Relaxed surfaces of ZrHf2Ni9 (P63/mmc)

Miller indices refer to the conventional cell with roughly a = 5.2 Å, c = 12.8 Å. A slab's termination, or an adsorbate's site, needn't be the most stable one. Unless it was free, the lattice is the bulk crystal's, which may come from another functional.

A (0001) slab (4 Hf, 18 Ni and 2 Zr atoms), relaxed in r2SCAN:
24
Lattice="5.2394 0 0 -2.6197 4.5375 0 0 0 25.7096" pbc="T T F"
Ni 1.311 0.757 7.578
Ni 3.928 0.757 7.578
Hf 0 3.025 7.624
Ni 2.62 3.023 7.578
Zr 0 0 9.614
Ni 2.62 0.099 9.682
Ni 1.396 2.219 9.682
Ni 3.844 2.219 9.682
Hf 0 3.025 11.729
Ni 1.308 0.755 11.82
Ni 3.931 0.755 11.82
Ni 2.62 3.027 11.82
Ni 0 1.51 13.89
Ni -1.312 3.782 13.89
Ni 1.312 3.782 13.89
Hf 2.62 1.512 13.981
Ni -1.224 2.318 16.028
Ni 1.224 2.318 16.028
Ni 0 4.438 16.028
Zr 0 0 16.096
Ni 0 1.514 18.131
Hf 2.62 1.512 18.085
Ni -1.308 3.78 18.131
Ni 1.308 3.78 18.131

A (10-10) slab (12 Hf, 54 Ni and 6 Zr atoms), relaxed in r2SCAN:
72
Lattice="5.2394 0 0 0 12.7793 0 0 0 28.6124" pbc="T T F"
Zr 0 9.584 7.579
Ni 2.62 9.584 7.836
Ni 1.32 7.453 8.357
Ni 3.919 7.453 8.357
Ni 1.32 11.716 8.357
Ni 3.919 11.716 8.357
Hf 2.62 1.153 9.005
Hf 2.62 5.237 9.005
Ni 0 1.04 9.078
Ni 0 5.349 9.078
Ni 1.184 3.195 9.778
Ni 4.055 3.195 9.778
Ni 1.362 9.584 9.807
Ni 3.877 9.584 9.807
Hf 0 7.493 10.524
Hf 0 11.676 10.524
Ni 2.62 7.398 10.561
Ni 2.62 11.771 10.561
Ni 1.33 1.051 11.277
Ni 3.909 1.051 11.277
Ni 1.33 5.338 11.277
Ni 3.909 5.338 11.277
Ni 0 3.195 11.92
Zr 2.62 3.195 11.952
Zr 2.62 9.584 12.08
Ni 0 9.584 12.181
Ni 1.309 7.425 12.817
Ni 3.93 7.425 12.817
Ni 1.309 11.744 12.817
Ni 3.93 11.744 12.817
Ni 2.62 1.044 13.547
Hf 0 1.139 13.54
Hf 0 5.25 13.54
Ni 2.62 5.346 13.547
Ni 1.415 3.195 14.335
Ni 3.825 3.195 14.335
Ni 1.205 9.584 14.278
Ni 4.034 9.584 14.278
Ni 0 7.433 15.066
Hf 2.62 7.529 15.072
Hf 2.62 11.64 15.072
Ni 0 11.736 15.066
Ni 1.31 1.035 15.796
Ni 3.929 1.035 15.796
Ni 1.31 5.354 15.796
Ni 3.929 5.354 15.796
Ni 2.62 3.195 16.431
Zr 0 3.195 16.532
Zr 0 9.584 16.66
Ni 2.62 9.584 16.692
Ni 1.289 7.441 17.335
Ni 3.95 7.441 17.335
Ni 1.289 11.728 17.335
Ni 3.95 11.728 17.335
Ni 0 1.009 18.051
Hf 2.62 1.103 18.089
Hf 2.62 5.286 18.089
Ni 0 5.381 18.051
Ni 1.257 3.195 18.806
Ni 3.982 3.195 18.806
Ni 1.435 9.584 18.834
Ni 3.804 9.584 18.834
Ni 2.62 7.43 19.534
Ni 2.62 11.739 19.534
Hf 0 7.543 19.607
Hf 0 11.626 19.607
Ni 1.299 1.064 20.256
Ni 3.94 1.064 20.256
Ni 1.299 5.326 20.256
Ni 3.94 5.326 20.256
Ni 0 3.195 20.776
Zr 2.62 3.195 21.034

A (10-11) slab (12 Hf, 54 Ni and 6 Zr atoms), relaxed in r2SCAN:
72
Lattice="5.2394 0 0 2.6197 13.5609 0 0 0 27.0934" pbc="T T F"
Ni 3.947 10.767 7.673
Ni 6.532 10.767 7.673
Zr 2.62 1.449 8.139
Ni 5.239 1.69 8.23
Ni 3.827 8.287 8.162
Ni 6.652 8.287 8.162
Ni 1.329 3.783 8.307
Ni 3.911 3.783 8.307
Ni 2.62 5.961 8.31
Hf 5.239 6.098 8.282
Hf 2.62 12.632 8.833
Ni 5.239 12.527 8.905
Hf 5.239 9.92 9.635
Ni 2.62 10.079 9.65
Ni 1.412 0.716 10.323
Ni 3.828 0.716 10.323
Ni 2.62 2.981 10.341
Hf 5.239 2.963 10.34
Zr 2.62 7.538 10.281
Ni 1.3 5.242 10.377
Ni 3.94 5.242 10.377
Ni 5.239 7.441 10.494
Ni 3.913 11.775 11.019
Ni 6.566 11.775 11.019
Ni 3.919 9.285 11.799
Ni 6.56 9.285 11.799
Ni 2.62 0.028 12.324
Zr 2.62 13.532 12.444
Ni 1.315 2.257 12.487
Ni 3.924 2.257 12.487
Ni 5.239 4.476 12.507
Hf 2.62 4.564 12.514
Ni 4.023 6.775 12.457
Ni 6.456 6.775 12.457
Ni 2.62 10.997 13.176
Hf 5.239 11.098 13.182
Hf 2.62 8.433 13.912
Ni 5.239 8.534 13.917
Hf 2.62 1.406 14.579
Ni 5.239 1.494 14.586
Ni 1.315 3.713 14.606
Ni 3.924 3.713 14.606
Zr 5.239 5.998 14.649
Ni 3.836 12.756 14.636
Ni 6.642 12.756 14.636
Ni 2.62 5.942 14.77
Ni 3.94 10.246 15.294
Ni 6.538 10.246 15.294
Ni 3.946 7.756 16.074
Ni 6.533 7.756 16.074
Ni 2.62 12.09 16.6
Ni 1.3 0.727 16.716
Ni 3.94 0.727 16.716
Ni 2.62 2.989 16.752
Hf 5.239 3.007 16.754
Ni 1.412 5.254 16.77
Ni 3.828 5.254 16.77
Zr 5.239 11.993 16.812
Ni 5.239 9.452 17.444
Hf 2.62 9.61 17.458
Ni 2.62 7.004 18.189
Hf 5.239 6.899 18.26
Ni 2.62 0.009 18.784
Ni 1.329 2.187 18.786
Ni 3.911 2.187 18.786
Hf 2.62 13.432 18.811
Ni 5.239 4.279 18.864
Ni 4.032 11.244 18.932
Ni 6.446 11.244 18.932
Zr 2.62 4.521 18.954
Ni 3.912 8.763 19.421
Ni 6.566 8.763 19.421

A (10-12) slab (12 Hf, 54 Ni and 6 Zr atoms), relaxed in r2SCAN with the first 32 atoms held:
72
Lattice="5.2394 0 0 0 15.6737 0 0 0 26.0696" pbc="T T F"
Ni 1.41 6.534 11.105
Ni 3.829 6.534 11.105
Ni 1.311 11.701 11.134
Ni 3.928 11.701 11.134
Ni 1.311 9.137 11.171
Ni 3.928 9.137 11.171
Ni 1.41 14.304 11.2
Ni 3.829 14.304 11.2
Hf 0 0.779 11.727
Ni 2.62 0.862 11.788
Ni 1.308 2.988 12.369
Ni 3.931 2.988 12.369
Ni 2.62 13.091 12.908
Zr 2.62 5.187 13.002
Hf 0 7.74 12.96
Ni 2.62 7.825 13.018
Ni 0 10.386 12.986
Hf 2.62 10.471 13.044
Zr 0 13.024 13.002
Ni 0 5.12 13.097
Ni 1.311 15.224 13.635
Ni 3.928 15.224 13.635
Ni 0 1.676 14.216
Hf 2.62 1.759 14.278
Ni 1.21 3.907 14.805
Ni 4.03 3.907 14.805
Ni 1.308 9.074 14.834
Ni 3.931 9.074 14.834
Ni 1.308 6.51 14.87
Ni 3.931 6.51 14.87
Ni 1.21 11.677 14.899
Ni 4.03 11.677 14.899
Ni 1.227 1.425 7.663
Ni 4.013 1.425 7.663
Hf 2.62 3.522 8.109
Ni 0 3.538 8.206
Ni 1.309 5.664 8.745
Ni 3.93 5.664 8.745
Zr 0 7.879 9.19
Hf 2.62 10.364 9.241
Zr 2.62 15.559 9.17
Ni 0 0.042 9.284
Hf 0 13.088 9.3
Ni 2.62 7.759 9.474
Ni 0 10.441 9.534
Ni 2.62 12.963 9.505
Ni 1.35 2.16 9.961
Ni 3.889 2.16 9.961
Ni 2.62 4.301 10.55
Hf 0 4.405 10.564
Hf 2.62 13.797 15.458
Ni 0 13.913 15.468
Ni 1.295 0.339 16.055
Ni 3.944 0.339 16.055
Ni 0 10.498 16.542
Ni 2.62 7.76 16.648
Zr 0 2.544 16.742
Hf 2.62 5.057 16.651
Ni 0 5.222 16.691
Ni 2.62 2.447 16.794
Hf 0 7.887 16.787
Zr 2.62 10.336 16.817
Ni 1.312 12.574 17.276
Ni 3.927 12.574 17.276
Ni 2.62 14.71 17.835
Hf 0 14.751 17.94
Ni 1.39 1.191 18.411
Ni 3.849 1.191 18.411
Ni 1.334 6.393 18.364
Ni 3.906 6.393 18.364
Ni 1.286 3.854 18.468
Ni 3.954 3.854 18.468
